Relaxed structures: P21/c XeF4(10-2) on P42/mnm SnO2(100)

1 cell of XeF4(10-2) on 3 of SnO2(100), with [010] along [01-1]; the film is strained by +2.5% and −3.5% in the plane and +0.4% along its normal. The learned potential PET-MAD placed the film on the substrate, for up to three pairs of terminations. DFT then relaxed up to 6 Å on each side of the interface, with the rest of the substrate held and the rest of the film rigid, and the same atoms of each slab alone.

The interface (48 F, 48 O, 24 Sn and 12 Xe atoms), relaxed in r2SCAN+rVV10:
132
Lattice="3.2048 4.7519 0 -6.4097 4.7519 0 0 0 53.76" pbc="T T F"
O -0.001 1.725 6.874
O -3.206 6.477 6.874
O -0.001 6.477 6.874
Sn -1.603 2.321 7.909
Sn -4.808 7.073 7.909
Sn -1.603 7.073 7.909
O -3.205 3.425 8.768
O 0 3.425 8.768
O -3.205 8.177 8.768
O -4.809 5.725 9.426
O -1.604 5.725 9.426
O 1.601 5.725 9.426
Sn -0.001 0.005 10.31
Sn -3.206 4.757 10.31
Sn -0.001 4.757 10.31
O -4.809 3.822 11.218
O -1.604 3.822 11.218
O 1.601 3.822 11.218
O 0 1.451 11.77
O -3.205 6.203 11.77
O 0 6.203 11.77
Sn -1.602 2.376 12.682
Sn 1.602 2.376 12.682
Sn -1.602 7.128 12.682
O -3.205 3.299 13.606
O 0 3.3 13.606
O -3.205 8.052 13.606
O -4.807 5.676 14.135
O -1.602 5.676 14.135
O 1.602 5.676 14.135
Sn 0 0 15.058
Sn -3.205 4.752 15.058
Sn 0 4.752 15.058
O -4.807 3.828 15.982
O -1.602 3.828 15.982
O 1.602 3.828 15.982
O 0 1.452 16.511
O -3.205 6.204 16.511
O 0 6.204 16.511
Sn -1.602 2.376 17.434
Sn 1.602 2.376 17.434
Sn -1.602 7.128 17.434
O -3.205 3.299 18.358
O 0 3.3 18.358
O -3.205 8.052 18.358
O -4.807 5.676 18.887
O -1.602 5.676 18.887
O 1.602 5.676 18.887
Sn 0 0 19.81
Sn -3.205 4.752 19.81
Sn 0 4.752 19.81
O -4.813 3.836 20.714
O -1.597 3.824 20.731
O 1.617 3.828 20.742
O 0.019 6.202 21.249
O 0.031 1.437 21.279
O -3.212 6.215 21.278
Sn -1.592 7.158 22.143
Sn -1.577 2.35 22.194
Sn -4.791 7.138 22.217
O -3.193 3.337 22.997
O 0.032 3.296 23.094
O -3.187 8.05 23.203
O 1.631 5.623 23.637
O -1.574 5.796 23.603
O -4.779 5.657 23.71
Sn -3.104 4.748 24.442
Sn 0.003 0.019 24.644
Sn -0.034 4.773 24.554
O -1.601 3.828 25.31
O -4.664 3.722 25.578
O 1.56 3.806 25.616
F 0.171 6.104 25.973
F 0.109 1.216 26.161
F -3.312 5.798 26.278
Xe -3.845 3.902 27.403
Xe 1.172 3.862 27.681
F -0.769 4.05 27.849
F -1.337 6.958 27.787
F -3.303 8.489 27.859
F -0.767 1.567 29.259
F -3.194 3.689 29.269
F -3.12 6.39 29.511
F 1.217 3.722 29.658
F -0.446 5.73 30.494
F -5.778 4.494 30.747
Xe -0.379 1.368 31.178
Xe -2.239 6.031 31.231
F -1.388 2.999 31.603
F -3.99 6.395 32.013
F -3.817 3.73 32.68
F 1.127 3.946 32.698
F 0.081 1.127 33.079
F -1.653 5.654 33.064
F -2.95 7.867 34.038
F 0.81 6.462 34.079
Xe -3.226 3.439 34.548
Xe 1.581 3.43 34.546
F -0.3 3.741 35.041
F -4.068 5.166 35.013
F -0.132 0.998 36.017
F -1.598 5.965 36.035
F -2.643 3.147 36.416
F -4.378 7.674 36.401
F 0.735 5.135 37.375
F -1.915 8.482 37.416
Xe 0.459 0.707 37.885
Xe -1.143 5.45 37.883
F -0.383 2.434 38.35
F -3.025 5.761 38.378
F -2.857 3.018 39.354
F 2.087 3.233 39.372
F -0.693 4.942 39.738
F -5.368 5.167 39.753
F -2.064 7.203 40.769
F -1.425 1.145 40.892
Xe -2.353 2.85 41.261
Xe -3.936 7.593 41.273
F -3.272 4.551 41.641
F 0.6 3.237 41.751
F -5.657 5.259 42.828
F -0.897 5.481 42.805
F -1.874 2.708 43.186
F -3.531 7.221 43.186
F 1.431 4.728 44.122
F -4.29 3.397 44.422
Xe -0.421 5.112 44.692
Xe -5.267 5.082 44.764
F 0.2 2.036 45.117
F -2.278 5.496 45.259
F 0.131 4.761 46.538
F -4.881 4.869 46.67

The strained slab of P21/c XeF4(10-2) alone (48 F and 12 Xe atoms), relaxed in r2SCAN+rVV10:
60
Lattice="3.2048 4.7519 0 -6.4097 4.7519 0 0 0 34.56" pbc="T T F"
F -4.07 4.235 6.866
F 0.687 4.381 6.923
F -3.454 8.257 8.229
F -2.578 2.454 8.33
Xe -3.638 4.053 8.749
Xe 1.147 4.034 8.777
F -4.716 5.653 9.129
F -0.668 4.577 9.292
F -0.664 1.77 10.371
F -2.21 6.697 10.377
F 1.58 3.676 10.667
F -3.184 3.873 10.662
F 0.078 5.915 11.777
F -5.635 4.651 11.855
Xe -0.159 1.572 12.263
Xe -1.781 6.302 12.256
F -1.085 3.251 12.686
F -3.633 6.695 12.759
F -3.553 3.983 13.755
F 1.391 4.199 13.772
F -1.388 5.907 14.138
F 0.346 1.38 14.153
F -2.686 8.12 15.112
F -2.131 1.963 15.153
Xe -2.961 3.692 15.623
Xe 1.846 3.684 15.621
F -0.035 3.994 16.116
F -3.803 5.419 16.088
F 0.133 1.251 17.092
F -1.333 6.218 17.11
F -2.379 3.4 17.491
F -4.113 7.927 17.476
F 1 5.388 18.45
F -4.855 3.983 18.491
Xe -5.686 5.712 18.96
Xe -0.878 5.703 18.958
F -0.118 2.687 19.425
F -2.76 6.014 19.453
F -2.592 3.271 20.429
F 2.352 3.486 20.447
F -0.428 5.195 20.813
F -5.103 5.42 20.828
F -1.799 7.456 21.843
F -1.161 1.399 21.967
Xe -2.088 3.103 22.336
Xe -3.671 7.846 22.348
F -3.007 4.804 22.716
F 0.864 3.49 22.826
F -5.392 5.512 23.902
F -0.632 5.734 23.88
F -1.61 2.961 24.261
F -3.267 7.474 24.261
F 1.696 4.981 25.196
F -4.025 3.65 25.496
Xe -5.002 5.335 25.839
Xe -0.156 5.365 25.766
F 0.465 2.289 26.191
F -2.013 5.749 26.334
F 0.396 5.014 27.613
F -4.617 5.122 27.745
